Relaxed crystal structures

KY2CuTe4 (Cmcm), relaxed in r2SCAN:
{"group": "Cmcm", "cell": {"a": 4.376, "b": 14.968, "c": 15.377}, "sites": [["K", "4c", 0, 0.1135, 0.25], ["Y", "8f", 0, 0.365, 0.0652], ["Cu", "4c", 0, 0.8415, 0.25], ["Te", "4c", 0, 0.4375, 0.25], ["Te", "8f", 0, 0.2676, 0.6141], ["Te", "4a", 0, 0, 0]]}

YCuTeSe (Pnma), relaxed in r2SCAN:
{"group": "Pnma", "cell": {"a": 14.205, "b": 4.283, "c": 6.827}, "sites": [["Y", "4c", 0.3618, 0.25, 0.0181], ["Cu", "4c", 0.0536, 0.25, 0.8437], ["Te", "4c", 0.0468, 0.25, 0.2369], ["Se", "4c", 0.2128, 0.25, 0.7305]]}

LiY2CuTe4 (Pmc21), relaxed in r2SCAN:
{"group": "Pmc2_1", "cell": {"a": 4.398, "b": 7.122, "c": 15.15}, "sites": [["Y", "2a", 0, 0.7525, 0.372], ["Y", "2b", 0.5, 0.7518, 0.6329], ["Cu", "2a", 0, 0.6108, 0.0512], ["Li", "2b", 0.5, 0.8665, 0.9503], ["Te", "2a", 0, 0.9916, 0.0437], ["Te", "2a", 0, 0.4847, 0.2107], ["Te", "2b", 0.5, 0.4911, 0.9638], ["Te", "2b", 0.5, 0.0239, 0.7887]]}

NaLiY2Te4 (Imma), relaxed in r2SCAN:
{"group": "Imma", "cell": {"a": 8.795, "b": 8.855, "c": 12.483}, "sites": [["Li", "4a", 0, 0, 0], ["Na", "4c", 0.25, 0.25, 0.25], ["Y", "4b", 0, 0, 0.5], ["Y", "4d", 0.25, 0.25, 0.75], ["Te", "8h", 0, 0.9928, 0.2512], ["Te", "8i", 0.2516, 0.25, 0.9966]]}
